Relaxed surfaces of GdWN3 (Pna21)

Miller indices refer to the conventional cell with roughly a = 5.6 Å, b = 5.4 Å, c = 7.7 Å. A slab's termination, or an adsorbate's site, needn't be the most stable one. Unless it was free, the lattice is the bulk crystal's, which may come from another functional.

A (100) slab (8 Gd, 24 N and 8 W atoms), relaxed in r2SCAN:
40
Lattice="5.4793 0 0 0 7.9287 0 0 0 26.2237" pbc="T T F"
N 3.781 4.129 7.946
N 3.765 7.799 7.937
Gd 2.91 2.013 8.59
N 0.444 5.966 8.696
N 5.237 1.994 8.957
W 5.253 4.095 8.988
W 5.236 7.836 8.979
Gd 2.668 5.968 9.108
N 1.728 0.333 9.98
N 1.767 3.64 9.98
N 4.473 4.301 10.623
N 4.441 7.602 10.61
Gd 0.046 2.028 11.394
W 2.604 0.162 11.617
W 2.555 4.065 11.639
N 2.346 5.937 11.569
N 3.251 1.963 11.796
Gd 5.426 5.993 12.078
N 1.169 0.328 12.822
N 1.163 3.617 12.815
N 3.909 4.292 13.401
N 3.902 7.581 13.409
Gd 2.686 2.028 14.145
N 0.511 5.927 14.428
W 5.295 0.1 14.584
W 5.344 4.127 14.607
N 5.086 1.973 14.654
Gd 2.786 5.993 14.83
N 1.733 0.336 15.601
N 1.701 3.637 15.614
N 4.467 4.297 16.244
N 4.506 7.604 16.243
Gd 5.408 2.004 17.116
W 2.514 0.13 17.236
W 2.496 3.871 17.244
N 2.497 5.959 17.267
N 3.184 2.002 17.528
Gd 0.17 5.977 17.634
N 1.041 0.165 18.278
N 1.025 3.835 18.287

A (010) slab (8 Gd, 24 N and 8 W atoms), relaxed in r2SCAN with the first 16 atoms held:
40
Lattice="5.6336 0 0 0 7.9287 0 0 0 25.8592" pbc="T T F"
N 2.915 5.965 11.094
Gd 0.292 1.966 11.499
W 2.653 7.764 11.498
W 2.98 3.8 11.621
Gd 5.342 5.93 11.621
N 2.718 2.001 12.025
N 1.118 4.332 12.68
N 1.197 7.589 12.69
N 3.935 4.332 13.179
N 4.013 7.589 13.169
N 5.535 2.001 13.834
W 0.164 3.8 14.238
Gd 2.525 5.93 14.238
Gd 3.109 1.966 14.361
W 5.47 7.764 14.361
N 0.099 5.965 14.765
N 3.799 4.05 7.929
N 3.758 7.845 7.901
N 0.179 2.008 8.405
Gd 2.538 2.007 8.565
W 5.262 0.042 8.839
W 5.33 3.912 8.832
Gd 2.515 5.885 8.878
N 0.156 5.95 8.895
N 1.748 0.29 9.927
N 1.832 3.719 9.944
N 4.587 0.249 10.524
N 4.634 3.738 10.546
N 1.771 0.249 15.335
N 1.817 3.738 15.314
N 4.565 0.29 15.932
N 4.649 3.719 15.915
W 2.445 0.042 17.02
W 2.514 3.912 17.027
Gd 5.332 5.885 16.982
N 2.973 5.95 16.964
Gd 5.355 2.007 17.294
N 2.996 2.008 17.454
N 0.982 4.05 17.93
N 0.941 7.845 17.958

A (001) slab (8 Gd, 24 N and 8 W atoms), relaxed in r2SCAN with the first 14 atoms held:
40
Lattice="5.4793 0 0 0 5.6336 0 0 0 29.6394" pbc="T T F"
N 3.87 1.62 13.313
N 4.349 4.437 13.313
W 2.678 0.164 13.489
W 0.061 2.98 13.489
N 1.121 1.118 14.021
N 1.619 3.935 14.021
Gd 2.678 2.525 15.619
Gd 0.061 5.342 15.619
N 3.205 0.099 15.654
N 5.014 2.915 15.654
N 1.13 1.197 17.278
N 1.61 4.013 17.278
W 5.418 2.653 17.453
W 2.801 5.47 17.453
N 3.116 0.133 7.694
N 5.103 2.95 7.694
Gd 2.859 2.454 7.961
Gd 5.36 5.271 7.961
N 1.11 1.113 9.404
N 1.63 3.93 9.404
W 0.024 2.635 9.542
W 2.716 5.452 9.542
N 3.81 1.784 9.962
N 4.409 4.601 9.962
Gd 5.421 0.296 11.695
N 0.449 2.707 11.657
Gd 2.798 3.113 11.695
N 2.291 5.524 11.657
N 3.858 1.71 17.947
N 4.361 4.527 17.947
N 0.454 2.776 19.563
N 2.285 5.593 19.564
Gd 5.402 0.231 19.658
Gd 2.817 3.048 19.658
N 4.035 1.46 21.279
N 4.184 4.277 21.279
W 2.631 0.143 21.358
W 0.109 2.96 21.358
N 1.237 1.29 21.816
N 1.503 4.107 21.815

A (112) slab (16 Gd, 48 N and 16 W atoms), relaxed in r2SCAN with the first 32 atoms held:
80
Lattice="7.8588 0 0 -0.2181 11.1614 0 0 0 26.1647" pbc="T T F"
N 7.711 4.13 11.208
W 1.727 4.141 11.446
Gd 3.568 1.457 11.549
Gd 7.583 1.519 11.487
W 5.57 4.079 11.509
W 1.852 9.561 11.608
N 7.571 9.261 11.662
W 5.696 9.499 11.671
N 3.623 10.257 11.662
Gd 0.034 6.813 11.776
Gd 3.878 6.751 11.838
N 3.8 4.14 12.203
N 1.537 2.506 12.847
N 5.984 5.851 12.797
N 2.066 8.121 12.813
N 6.235 0.174 12.894
N 6.167 3.009 13.345
N 1.406 5.382 13.27
N 5.294 8.623 13.311
N 1.438 10.866 13.368
N 3.89 1.366 13.998
W 5.765 1.377 14.236
W 1.75 1.315 14.299
Gd 3.545 9.916 14.277
Gd 7.389 9.854 14.339
W 5.891 6.797 14.398
N 3.75 6.497 14.452
W 1.875 6.735 14.461
N 7.661 7.492 14.453
Gd 0.058 3.987 14.629
Gd 4.072 4.048 14.566
N -0.02 1.375 14.994
N 5.639 3.064 7.849
N 1.58 5.12 7.906
N 5.681 8.679 7.866
N 1.461 10.715 7.888
N 3.708 6.746 8.437
Gd 3.735 4.18 8.567
N 3.796 1.103 8.776
Gd 7.52 4.13 8.79
W 5.588 7.2 8.844
W 1.722 1.02 8.898
W 5.661 1.543 8.906
N 7.783 1.758 8.864
W 1.805 6.617 8.883
N 7.603 6.934 9.042
Gd 7.658 9.539 9.038
Gd 3.783 9.831 8.998
N 5.84 10.821 9.818
N 5.423 5.118 9.94
N 1.925 8.64 9.928
N 2.232 3.083 10.007
N 5.237 8.057 10.47
N 1.554 0.26 10.568
N 5.5 2.393 10.572
N 2.051 5.884 10.588
N 5.414 10.831 15.438
N 2.136 3.096 15.481
N 6.112 5.239 15.487
N 2.105 8.579 15.45
N 2.272 0.267 16.048
N 5.441 2.566 16.021
N 1.469 5.86 16.049
N 5.52 7.951 16.109
N -0.185 9.707 16.927
W 1.856 9.45 17.038
Gd 7.602 7.171 17.078
W 5.637 9.984 17.085
Gd 0.164 1.207 17.249
Gd 3.984 1.226 17.243
W 2.002 3.808 17.179
W 5.93 4.382 17.162
N 3.794 4.5 17.219
Gd 3.766 6.94 17.176
N 7.769 3.806 17.257
N 3.76 9.768 17.502
N 6.075 0.302 18.117
N 5.883 5.91 18.127
N 1.72 7.983 18.096
N 2.101 2.332 18.189
